Relaxed structures: amorphous SiO2/HfO2 with an oxide layer of 75% Ge and 25% Hg

Each slab has the added oxide between SiO2 below and HfO2 above. Learned potentials melted, quenched and relaxed it. DFT then relaxed only its middle, for up to 12 steps.

A slab (Ge6Hf24Hg2O110Si24), relaxed in r2SCAN:
166
Lattice="10.5 0 0 0 10.5 0 0 0 29" pbc="T T F"
O 3.533 9.895 5.101
O 1.272 0.677 5.19
O 3.287 2.171 5.157
O 9.991 2.781 5.544
O 3.229 7.18 5.45
Si 2.821 0.724 5.704
O 2.45 4.68 5.668
O 5.011 3.895 5.845
O 9.232 0.253 5.893
Si 0.002 1.269 5.951
O 7.404 2.807 6
Si 3.462 3.5 6.064
Si 3.416 8.642 6.132
Si 2.376 6.126 6.362
Si 8.826 3.444 6.472
O 0.836 6.633 6.524
O 8.62 5.064 6.571
Si 6.089 3.212 6.848
O 1.993 8.897 6.927
O 7.237 9.408 7.019
O 4.726 8.61 7.065
Si 8.752 9.887 7.193
O 3.221 0.674 7.31
O 6.768 6.92 7.264
O 9.786 8.64 7.365
O 0.48 1.343 7.511
Si 0.744 7.982 7.454
O 5.498 1.942 7.67
O 3.233 3.182 7.663
Si 7.53 5.58 7.686
Si 6.188 8.374 7.682
O 6.457 4.384 7.899
O 3.021 6.167 7.877
O 9.069 2.975 8.014
Si 3.953 1.817 8.212
O 8.807 0.345 8.512
Si 9.789 1.639 8.571
O 1.111 7.586 8.985
O 7.978 5.855 9.22
Si 2.539 6.853 9.282
O 6.154 8.492 9.288
O 3.649 7.928 9.696
O 4.009 1.832 9.813
O 10.415 1.628 10.045
Si 4.962 8.538 10.375
Si 7.57 5.153 10.629
O 2.341 5.877 10.56
O 8.562 3.877 10.697
O 4.674 10.062 10.719
O 6.005 4.748 11.025
Si 3.863 0.86 11.11
O 2.258 0.625 11.166
Si 0.959 1.599 11.254
O 1.443 3.127 11.459
O 10.361 6.391 11.694
O 5.355 7.804 11.724
Hg 8.032 2.316 11.777
O 7.819 6.288 11.773
Ge 1.535 6.322 12.048
O 3.769 3.934 12.191
Si 5.239 4.536 12.45
O 0.216 1.085 12.599
O 4.461 1.321 12.559
O 2.102 7.882 12.585
Si 2.295 3.627 12.745
Si 9.121 6.23 12.712
O 7.093 0.96 12.908
O 5.965 3.355 13.306
O 1.743 5.066 13.268
O 5.12 5.827 13.441
Ge 5.364 7.556 13.415
Si 5.782 1.73 13.451
O 9.097 4.763 13.461
O 9.151 7.394 13.816
O 2.126 2.439 13.866
Si 1.081 1.119 13.997
Ge 2.356 8.53 14.197
O 6.692 8.209 14.296
O 4.139 8.515 14.307
O 1.87 10.218 14.258
Si 8.675 4.562 15.021
O 5.707 1.453 15.098
O 0.08 1.57 15.153
O 8.038 3.105 15.24
Ge 8.106 7.452 15.282
O 1.768 7.474 15.422
O 7.661 5.73 15.465
O 10.097 4.648 15.848
Ge 7.093 1.953 16.153
Hg 5.733 9.491 16.186
O 9.622 7.659 16.303
Hf 0.678 2.834 16.53
O 8.053 0.565 16.568
Hf 0.653 6.322 16.612
O 7.293 8.097 16.756
O 1.913 4.496 16.869
O 2.154 1.665 17.008
O 6.848 2.423 17.832
O 4.924 10.329 18.046
O 10.006 2.489 18.118
O 9.88 6.309 18.294
O 1.888 6.657 18.297
Hf 8.71 8.095 18.283
O 4.14 2.918 18.364
O 9.974 9.831 18.375
Hf 3.232 0.973 18.467
Hf 3.174 4.705 18.467
O 4.292 6.492 18.515
Hf 8.432 0.949 18.593
O 2.47 9.46 18.598
O 7.516 9.699 18.918
Ge 3.092 7.859 19.144
O 7.263 7.296 19.44
O 6.805 4.508 19.639
Hf 5.744 2.894 19.726
O 1.663 4.379 19.677
O 1.671 1.175 19.781
Hf 5.841 6.167 19.936
Hf 0.71 9.758 19.913
Hf 5.823 10.025 19.883
Hf 0.328 2.824 19.976
Hf 0.445 6.238 19.952
O 6.961 1.276 20.064
O 4.409 1.036 20.305
O 4.328 4.56 20.343
O 9.797 8.055 20.304
O 4.53 8.255 20.263
O 9.671 1.078 20.369
O 9.782 4.538 20.447
O 1.823 7.892 20.421
O 0.349 2.811 22.026
O 5.596 2.816 22.01
O 0.349 6.313 22.027
O 5.598 6.318 22.006
O 0.347 9.809 22.023
O 5.596 9.819 22.009
O 3.071 2.816 22.208
O 8.323 2.819 22.215
O 3.068 6.316 22.203
O 8.325 6.321 22.215
O 3.069 9.813 22.205
O 8.321 9.822 22.216
Hf 4.188 1.065 22.491
Hf 9.439 1.069 22.51
Hf 4.187 4.568 22.49
Hf 9.44 4.569 22.511
Hf 4.187 8.066 22.488
Hf 9.439 8.071 22.509
Hf 1.608 2.812 23.605
Hf 6.849 2.82 23.598
Hf 1.607 6.314 23.605
Hf 6.849 6.32 23.595
Hf 1.607 9.811 23.603
Hf 6.848 9.821 23.598
O 0.316 1.062 23.979
O 2.758 1.062 24.022
O 5.558 1.072 23.966
O 7.999 1.072 24.033
O 0.312 4.561 23.983
O 2.755 4.567 24.023
O 5.556 4.573 23.964
O 7.996 4.571 24.027
O 0.312 8.069 23.982
O 2.756 8.06 24.023
O 5.556 8.07 23.962
O 7.996 8.072 24.028

A slab (Ge6Hf24Hg2O110Si24), relaxed in r2SCAN:
166
Lattice="10.5 0 0 0 10.5 0 0 0 29" pbc="T T F"
O 6.418 1.572 5.23
O 4.098 6.416 5.231
O 6.151 4.342 5.256
O 1.29 6.825 5.276
O 8.534 3.008 5.403
O 9.166 7.465 5.376
O 7.341 9.453 5.537
O 0.769 2.7 5.802
Si 6.956 3.012 5.8
O 6.619 6.899 5.807
O 4.811 10.078 5.795
O 10.021 4.987 5.865
Si 5.498 5.743 5.864
Si 6.309 0.128 5.99
Si 10.364 6.546 6.006
Si 2.75 7.057 5.97
Si 7.791 7.989 6.09
Si 9.867 3.431 6.211
O 2.774 8.665 6.201
O 2.642 0.963 6.26
Si 3.431 10.082 6.624
Si 2.055 2.389 6.758
O 3.116 3.634 6.779
O 6.863 2.955 7.433
O 5.06 5.32 7.37
O 2.64 6.227 7.364
O 6.517 0.387 7.575
O 10.346 6.828 7.617
Si 3.524 4.917 7.723
O 8.091 8.083 7.698
O 9.66 3.035 7.785
O 3.594 10.123 8.23
O 1.585 2.335 8.317
Si 6.589 1.735 8.46
Si 9.029 7.041 8.537
O 8.13 5.674 8.711
O 4.996 1.905 8.879
Si 0.045 2.217 8.868
O 10.184 0.676 9.05
O 3.29 4.779 9.316
Si 4.231 0.563 9.411
O 5.589 5.898 9.657
O 7.388 1.421 9.849
Si 7.104 5.574 10.011
O 9.555 7.527 9.996
O 10.405 3.113 10.218
O 3.014 1.054 10.321
Si 4.22 5.525 10.41
O 5.346 10.385 10.446
O 7.085 4.166 10.856
O 3.765 6.953 11.022
Si 6.553 0.772 11.125
O 7.428 6.73 11.112
Si 8.944 7.145 11.45
O 4.517 4.366 11.519
O 2.196 9.454 11.624
Si 2.401 0.562 11.707
Si 0.325 2.877 11.741
O 1.242 6.869 11.814
O 1.083 1.457 11.924
O 5.934 2.057 11.933
Si 5.938 3.672 11.9
Ge 2.653 7.832 12.021
O 1.164 4.192 12.243
O 9.54 5.821 12.206
O 7.4 10.403 12.208
O 9.001 8.349 12.501
Si 0.596 5.654 12.649
O 9.542 2.755 12.735
O 3.386 0.951 12.917
Si 8.416 9.65 13.241
O 6.105 4.184 13.463
O 9.671 0.065 13.641
O 3.172 7.798 13.678
Ge 9.811 1.727 14.139
O 0.786 5.923 14.23
Si 4.127 0.733 14.316
O 5.153 10.025 14.263
O 7.876 9.023 14.703
O 0.896 1.985 14.793
Ge 4.973 3.983 14.77
O 4.412 2.272 14.859
O 3.328 4.558 15.053
O 8.445 2.063 15.178
Hf 3.961 8.638 15.232
Hg 8.558 6.75 15.377
O 3.105 0.284 15.532
O 5.348 7.33 15.725
Hg 8.498 4.039 15.786
Hf 2.431 2.514 15.919
Hf 1.84 5.92 15.886
O 6.033 4.137 16.143
O 1.131 4.086 16.451
O 2.78 7.592 16.491
Ge 7.882 9.459 16.466
O 0.068 6.979 16.585
O 6.624 0.103 16.796
O 9.514 9.766 16.987
O 7.445 7.924 17.253
O 1.557 1.729 17.641
O 3.457 3.256 17.566
Hf 5.482 7.172 17.644
O 9.284 4.824 17.728
O 4.224 5.55 17.828
O 9.603 1.909 17.98
Hf 5.445 3.809 18.042
O 4.709 9.103 17.994
O 5.017 1.687 18.164
Hf 0.368 3.514 18.245
Hf 0.287 0.144 18.268
Ge 0.239 7.143 18.324
Ge 5.736 0.108 18.378
O 1.397 5.788 18.465
O 6.57 5.723 18.593
O 1.153 8.607 18.694
O 7.17 3.319 19.07
Hf 3.165 1.938 19.247
O 7.107 0.183 19.428
Hf 8.271 5.159 19.417
O 2.027 0.231 19.463
Hf 8.318 1.716 19.534
Hf 3.077 5.242 19.457
Hf 3.124 9.031 19.485
O 1.846 3.507 19.644
O 9.579 6.838 19.615
O 3.981 7.157 19.821
O 4.435 0.083 19.93
O 9.802 0.271 19.938
O 4.426 3.708 19.92
O 9.61 3.622 19.972
O 3.196 1.884 21.566
O 8.446 1.884 21.569
O 3.196 5.386 21.566
O 8.446 5.385 21.568
O 3.197 8.884 21.565
O 8.447 8.882 21.567
O 0.474 1.881 21.768
O 5.725 1.883 21.764
O 0.474 5.381 21.766
O 5.725 5.382 21.763
O 0.475 8.881 21.765
O 5.724 8.883 21.762
Hf 4.614 0.134 22.05
Hf 4.613 3.634 22.049
Hf 4.612 7.133 22.048
Hf 9.863 0.129 22.053
Hf 9.862 3.63 22.054
Hf 9.862 7.13 22.053
Hf 1.949 1.88 23.153
Hf 7.199 1.882 23.153
Hf 1.95 5.38 23.153
Hf 7.199 5.382 23.153
Hf 1.951 8.879 23.152
Hf 7.198 8.882 23.152
O 3.247 0.132 23.522
O 8.495 0.131 23.526
O 3.245 3.632 23.521
O 8.495 3.634 23.527
O 3.246 7.133 23.524
O 8.495 7.133 23.528
O 0.805 0.129 23.578
O 6.054 0.133 23.575
O 0.804 3.631 23.581
O 6.054 3.634 23.577
O 0.806 7.13 23.578
O 6.054 7.133 23.575

A slab (Ge6Hf24Hg2O110Si24), relaxed in r2SCAN:
166
Lattice="10.5 0 0 0 10.5 0 0 0 29" pbc="T T F"
O 2.559 4.74 5.241
O 5.259 4.156 5.311
O 4.433 6.752 5.255
O 10.474 4.151 5.578
Si 4.066 5.213 5.689
O 2.59 8.597 5.688
O 5.955 1.586 5.796
O 5.133 9.379 5.751
O 7.864 3.404 5.989
O 10.284 9.016 5.966
Si 4.122 8.143 6.094
Si 6.244 3.152 6.175
Si 1.242 4.993 6.193
O 0.971 6.608 6.224
O 7.634 10.082 6.252
Si 6.064 0.06 6.409
Si 1.165 8.214 6.395
Si 9.262 3.897 6.653
Si 8.955 9.348 6.891
O 3.843 5.244 7.288
O 9.126 5.378 7.295
O 8.441 7.936 7.465
O 5.896 3.523 7.721
O 1.379 4.453 7.744
O 4.256 7.725 7.692
O 5.434 0.229 7.909
O 9.848 2.943 7.867
O 1.408 8.662 7.928
O 6.817 6.023 8.069
Si 8.358 6.497 8.145
O 9.446 10.3 8.105
Si 3.867 6.323 8.482
Si 0.545 3.571 8.842
Si 6.134 4.733 8.782
O 2.459 6.586 9.215
O 7.407 1.091 9.314
Si 5.813 0.843 9.37
Si 1.906 8.109 9.412
Si 8.782 0.261 9.47
O 4.857 5.473 9.5
O 1.657 2.698 9.618
O 8.851 6.467 9.675
O 7.375 4.253 9.766
O 3.176 8.938 9.917
O 10.148 4.288 10.027
O 5.2 2.214 10.054
O 9.905 1.179 10.17
Si 8.712 4.987 10.366
O 8.409 9.479 10.391
O 5.275 10.222 10.383
O 0.939 8.085 10.738
O 2.785 0.713 10.934
Si 3.803 9.951 10.984
Si 2.149 2.182 11.073
Si 4.896 2.604 11.621
Si 9.865 1.541 11.745
O 3.351 3.143 11.658
O 8.748 2.708 11.893
O 8.313 5.275 11.932
Si 8.264 9.517 12.005
O 0.863 2.085 12.093
O 6.11 3.556 12.174
Si 1.066 7.661 12.326
O 9.33 0.19 12.473
O 0.195 6.312 12.547
O 8.409 8.017 12.543
O 4.003 9.422 12.488
O 6.806 9.979 12.48
O 4.912 1.343 12.653
Si 7.517 3.087 12.877
O 2.527 7.299 12.923
Ge 9.028 6.473 12.984
O 0.475 8.854 13.249
Si 6.111 0.567 13.438
O 7.213 1.725 13.693
Ge 3.494 8.455 13.841
O 8.085 4.008 14.083
O 4.902 7.578 14.461
O 9.034 6.478 14.74
O 0.234 0.756 14.795
Ge 10.45 9.537 14.773
O 8.655 9.624 14.925
O 5.79 10.434 14.875
O 2.715 9.45 15.072
Hg 1.739 1.81 15.461
Ge 8.045 3.495 15.74
Hg 2.896 5.081 16.082
O 3.048 7.054 16.11
O 6.84 7.771 16.11
O 0.316 8.426 16.078
Hf 7.207 9.785 16.116
Ge 8.045 6.467 16.158
Ge 4.939 7.47 16.244
O 6.896 2.334 16.336
O 3.113 3.075 16.294
O 7.237 4.962 16.387
O 9.629 3.359 16.462
Hf 2.518 8.873 17.058
O 4.63 8.986 17.091
O 5.091 6.259 17.518
O 8.91 6.725 17.68
O 1.004 10.109 17.693
O 8.386 9.473 17.758
O 4.879 1.407 18.064
Hf 10.139 8.481 18.08
O 8.408 1.488 18.23
O 1.436 7.434 18.18
O 1.375 2.166 18.251
Hf 6.62 2.604 18.339
Hf 3.35 2.833 18.399
Hf 9.928 2.914 18.426
O 2.791 4.714 18.834
O 8.037 3.957 18.918
O 5.137 3.855 18.98
O 3.048 9.747 19.102
O 10.443 4.662 19.256
Hf 4.838 5.804 19.414
Hf 1.323 0.458 19.512
Hf 8.531 5.762 19.548
Hf 4.828 0.072 19.606
Hf 8.238 0.064 19.622
Hf 1.455 6.027 19.576
O 6.489 9.556 19.589
O 10.127 9.677 19.741
O 6.683 6.512 19.964
O 10.085 7.05 20.026
O 6.618 1.558 20.087
O 3.153 1.665 20.071
O 10.155 1.71 20.105
O 3.266 6.892 20.116
O 1.405 0.439 21.707
O 4.904 0.44 21.707
O 8.407 0.44 21.708
O 1.404 5.691 21.706
O 4.905 5.691 21.706
O 8.406 5.69 21.704
O 1.405 2.965 21.899
O 4.905 2.966 21.901
O 8.402 2.966 21.899
O 1.404 8.217 21.898
O 4.905 8.217 21.901
O 8.404 8.216 21.899
Hf 3.154 1.85 22.19
Hf 6.654 1.851 22.19
Hf 10.153 1.851 22.189
Hf 3.154 7.102 22.188
Hf 6.654 7.102 22.188
Hf 10.154 7.101 22.188
Hf 1.405 4.437 23.288
Hf 4.905 4.437 23.289
Hf 8.404 4.438 23.289
Hf 1.405 9.687 23.29
Hf 4.905 9.687 23.291
Hf 8.406 9.687 23.291
O 3.154 0.481 23.665
O 6.654 0.479 23.664
O 10.155 0.481 23.664
O 3.155 3.29 23.715
O 6.654 3.289 23.717
O 10.154 3.29 23.712
O 3.154 5.731 23.662
O 6.656 5.73 23.662
O 10.153 5.731 23.662
O 3.154 8.539 23.714
O 6.655 8.539 23.716
O 10.155 8.539 23.713

A slab (Ge6Hf24Hg2O110Si24), relaxed in r2SCAN:
166
Lattice="10.5 0 0 0 10.5 0 0 0 29" pbc="T T F"
O 8.712 0.802 5.186
O 0.924 1.578 5.3
O 3.072 6.178 5.341
O 3.571 0.845 5.353
O 9.361 3.34 5.428
O 2.744 3.464 5.441
O 8.337 8.736 5.627
O 6.132 10.405 5.584
O 0.664 5.128 5.749
Si 9.87 1.815 5.765
O 8.807 6.131 5.837
O 4.128 8.732 5.811
Si 2.43 1.911 5.87
Si 7.721 10.218 5.929
Si 2.249 4.91 5.99
Si 4.583 10.281 6.111
Si 9.651 4.77 6.171
Si 3.612 7.319 6.398
Si 8.448 7.494 6.667
O 4.711 6.505 7.276
O 9.931 1.533 7.369
O 7.008 7.413 7.361
O 2.352 7.602 7.407
O 2.51 1.845 7.497
O 7.852 10.403 7.542
O 2.392 4.998 7.615
O 4.439 0.126 7.713
O 9.295 4.494 7.744
O 9.434 7.773 7.945
O 7.606 2.42 8.038
O 6.715 4.896 8.126
Si 6.062 6.389 8.136
Si 8.604 1.15 8.223
Si 2.115 6.365 8.446
Si 3.667 1.329 8.515
Si 7.96 3.932 8.496
O 4.771 2.489 8.891
O 0.737 6.574 9.197
Si 9.87 7.372 9.439
O 8.836 0.721 9.747
O 3.142 6.431 9.698
O 6.02 6.855 9.707
O 3.056 0.851 9.935
O 2.933 3.745 10.093
O 8.257 3.875 10.084
Si 4.482 3.281 10.284
O 9.065 6.285 10.322
O 9.862 8.74 10.259
O 5.454 4.524 10.531
O 0.692 0.408 10.617
O 0.281 4.156 10.605
Hg 5.77 9.735 10.711
Si 9.722 10.282 10.738
Si 9.321 4.782 10.901
Si 5.737 6.015 11.075
Si 2.057 0.961 11.222
Si 1.757 3.899 11.196
Si 2.945 6.546 11.298
O 4.683 2.35 11.6
O 2.269 7.959 11.67
O 1.785 2.431 11.891
O 4.452 6.572 11.868
O 2.146 5.285 11.973
O 6.881 6.053 12.213
O 9.199 10.338 12.258
O 2.562 10.493 12.415
O 9.031 4.709 12.493
Hg 7.455 0.517 12.884
Si 2.472 8.974 12.908
Ge 5.282 2.642 13.225
O 6.757 3.596 13.194
Si 7.594 4.98 13.217
O 3.876 8.687 13.701
O 5.768 1.085 13.811
O 1.238 8.637 13.91
O 4.001 3.51 14.027
O 7.758 5.469 14.74
O 3.681 6.148 14.925
Ge 3.842 7.832 15.211
Ge 3.893 4.482 15.472
Si 1.023 8.752 15.511
O 7.87 9.898 15.576
O 0.252 10.192 15.72
O 5.371 8.153 16.088
O 2.541 8.561 16.136
Ge 6.272 9.707 16.243
O 0.081 7.719 16.297
O 2.482 4.026 16.372
O 9.769 4.129 16.442
O 5.367 4.33 16.386
O 5.324 0.6 16.468
Hf 8.037 4.92 16.646
Ge 9.285 10.159 16.642
Hf 0.901 4.016 17.534
O 9.32 1.1 17.67
O 7.303 3.398 17.843
O 8.947 8.994 17.957
O 6.481 9.374 18.043
O 1.434 2.031 18.09
O 1.251 5.958 18.075
O 6.56 6.045 18.109
O 9.033 6.099 18.083
O 4.041 6.006 18.236
Hf 0.052 7.588 18.338
O 4.359 2.454 18.374
Hf 5.336 4.308 18.418
O 3.943 9.388 18.378
Hf 5.124 0.594 18.487
O 0.869 9.679 18.495
Hf 5.209 7.679 18.572
Ge 0.244 0.884 18.868
O 9.919 3.074 19.104
O 6.828 0.853 19.576
Hf 7.984 2.59 19.619
O 1.69 4.131 19.599
Hf 2.781 2.453 19.748
Hf 2.625 5.93 19.692
Hf 7.885 6.077 19.733
Hf 7.955 9.466 19.675
Hf 2.496 9.461 19.81
O 1.526 7.669 19.861
O 6.746 4.257 20.049
O 6.73 7.795 19.967
O 9.35 0.588 20.136
O 9.354 4.21 20.135
O 9.292 7.724 20.139
O 4.003 0.651 20.22
O 1.5 0.822 20.232
O 4.088 4.245 20.189
O 4.048 7.656 20.232
O 2.914 2.435 21.846
O 8.168 2.453 21.845
O 8.171 5.953 21.844
O 2.919 5.924 21.852
O 2.913 9.448 21.855
O 8.165 9.442 21.853
O 0.191 2.446 22.047
O 5.443 2.444 22.033
O 0.198 5.947 22.044
O 5.444 5.941 22.035
O 5.438 9.445 22.049
O 0.192 9.444 22.06
Hf 4.322 0.696 22.336
Hf 9.579 0.696 22.338
Hf 4.323 4.191 22.33
Hf 9.578 4.199 22.331
Hf 4.33 7.69 22.333
Hf 9.578 7.694 22.343
Hf 1.662 2.442 23.434
Hf 6.907 2.449 23.426
Hf 1.662 5.938 23.437
Hf 6.912 5.944 23.426
Hf 1.663 9.442 23.443
Hf 6.91 9.446 23.434
O 2.953 0.695 23.812
O 8.198 0.703 23.8
O 2.952 4.182 23.806
O 8.199 4.203 23.797
O 2.954 7.686 23.8
O 8.202 7.695 23.809
O 0.512 0.697 23.868
O 5.76 0.701 23.859
O 0.509 4.197 23.864
O 5.757 4.195 23.855
O 0.514 7.689 23.873
O 5.763 7.692 23.857

A slab (Ge6Hf24Hg2O110Si24), relaxed in r2SCAN:
166
Lattice="10.5 0 0 0 10.5 0 0 0 29" pbc="T T F"
O 4.519 5.859 5.165
O 6.736 7.377 5.304
O 4.384 8.617 5.267
O 4.951 3.143 5.5
O 8.844 5.83 5.643
O 5.227 0.574 5.702
Si 5.155 7.275 5.688
O 8.979 3.137 5.841
O 2.621 10.382 5.954
O 0.638 4.596 6.099
Si 4.517 4.554 6.156
Si 8.043 7.101 6.239
Si 4.161 9.939 6.173
O 8.569 0.456 6.348
O 9.036 8.365 6.301
O 1.422 2.11 6.409
Si 9.541 4.578 6.358
Si 5.426 1.963 6.517
O 3.075 4.313 6.85
Si 8.461 1.982 6.863
Si 1.598 0.597 6.99
Si 1.624 3.633 6.963
O 6.899 2.22 7.082
Si 9.264 9.726 7.138
O 0.322 10.137 7.182
O 5.689 4.797 7.263
O 5.017 7.252 7.315
O 7.51 6.721 7.737
O 4.37 9.854 7.813
O 4.508 1.939 7.871
O 9.303 4.631 7.992
Si 6.006 6.187 8.035
O 9.339 2.092 8.245
O 2.257 0.732 8.468
O 1.1 3.578 8.516
O 8.564 9.489 8.605
Si 3.866 0.668 8.654
Si 10.008 3.449 8.877
O 5.797 6.105 9.605
Si 9.128 9.639 10.13
O 4.173 0.48 10.204
O 10.488 8.72 10.264
O 9.447 0.667 10.479
O 9.818 3.499 10.466
O 3.434 2.801 11.117
Si 5.666 6.1 11.214
O 2.516 8.398 11.328
O 8.112 9.075 11.289
Ge 9.467 2.096 11.466
Si 3.949 1.331 11.56
O 4.637 4.951 11.643
Si 0.932 8.541 11.565
O 4.896 7.451 11.675
O 7.088 5.8 11.904
O 7.869 2.545 11.982
Hg 8.948 6.407 11.998
O 5.438 1.279 12.202
Si 3.432 4.039 12.159
O 1.957 4.752 12.198
O 0.477 6.994 12.151
O 2.77 0.784 12.508
Si 3.595 7.94 12.473
O 0.277 1.891 12.574
O 0.693 9.774 12.553
Si 6.819 1.712 12.919
Si 7.927 9.311 12.912
Si 1.272 0.697 13.122
Si 1.457 5.966 13.157
O 7.731 0.38 13.257
O 2.789 6.853 13.393
O 6.644 8.493 13.405
O 4.002 9.092 13.534
O 3.757 3.501 13.641
O 9.198 8.609 13.653
O 6.438 2.593 14.182
O 0.529 5.634 14.393
Ge 5.411 8.959 14.554
O 1.241 0.747 14.71
Ge 5.111 3.588 14.762
O 5.833 5.169 14.764
O 5.679 0.022 15.305
Si 9.277 8.335 15.305
O 8.665 6.82 15.503
O 5.381 7.73 15.778
O 8.146 9.379 15.809
O 0.19 8.543 16.008
O 0.532 3.317 16.059
O 4.45 3.058 16.244
Hf 10.147 5.113 16.219
Hf 6.773 6.082 16.202
Ge 7.16 0.233 16.268
O 7.885 1.762 16.335
Hf 0.991 1.448 16.547
O 8.248 4.54 16.54
O 1.904 10.285 17.521
O 5.703 5.149 17.616
O 10.371 6.473 17.728
Hg 4.51 8.612 17.68
O 9.922 1.381 17.879
O 6.751 10.155 17.897
O 2.366 2.222 17.979
Hf 8.27 2.953 17.98
O 6.822 7.43 17.967
O 2.621 7.459 17.959
Hf 0.892 8.486 18.006
Hf 4.43 3.499 18.205
O 2.571 4.629 18.166
O 6.252 2.472 18.313
O 10.146 4.002 18.316
O 9.423 9.151 18.405
Ge 7.785 8.677 18.828
Ge 1.294 3.538 18.911
O 4.407 10.219 19.154
O 7.937 4.793 19.322
Hf 2.604 0.646 19.412
Hf 6.111 0.881 19.547
Hf 6.222 5.964 19.504
Hf 2.805 6.175 19.542
Hf 9.812 5.77 19.575
Hf 9.66 0.39 19.654
O 4.544 4.817 19.78
O 0.981 9.981 19.779
O 8.17 1.967 19.863
O 4.323 2.088 19.918
O 0.914 7.331 19.923
O 1.007 2.125 20.022
O 4.567 7.331 19.953
O 8.105 7.301 20.012
O 1.092 4.83 20.142
O 7.73 9.966 20.078
O 2.741 6.201 21.634
O 6.235 6.196 21.639
O 9.733 6.198 21.635
O 2.745 0.945 21.659
O 6.237 0.943 21.661
O 9.732 0.943 21.661
O 2.741 3.471 21.844
O 9.738 3.468 21.85
O 2.744 8.728 21.833
O 6.246 8.726 21.836
O 9.742 8.726 21.834
O 6.237 3.469 21.855
Hf 0.99 2.357 22.142
Hf 4.489 2.353 22.147
Hf 7.987 2.355 22.148
Hf 0.992 7.611 22.113
Hf 4.493 7.609 22.114
Hf 7.992 7.608 22.117
Hf 2.741 4.949 23.223
Hf 6.237 4.949 23.23
Hf 9.739 4.949 23.226
Hf 2.745 10.187 23.237
Hf 6.244 10.187 23.24
Hf 9.742 10.187 23.238
O 0.991 0.982 23.612
O 4.491 0.981 23.621
O 7.986 0.983 23.622
O 0.988 6.241 23.585
O 4.487 6.241 23.592
O 7.986 6.242 23.593
O 0.991 3.802 23.66
O 4.486 3.799 23.667
O 7.989 3.802 23.665
O 0.993 9.039 23.651
O 4.495 9.037 23.651
O 7.996 9.038 23.656
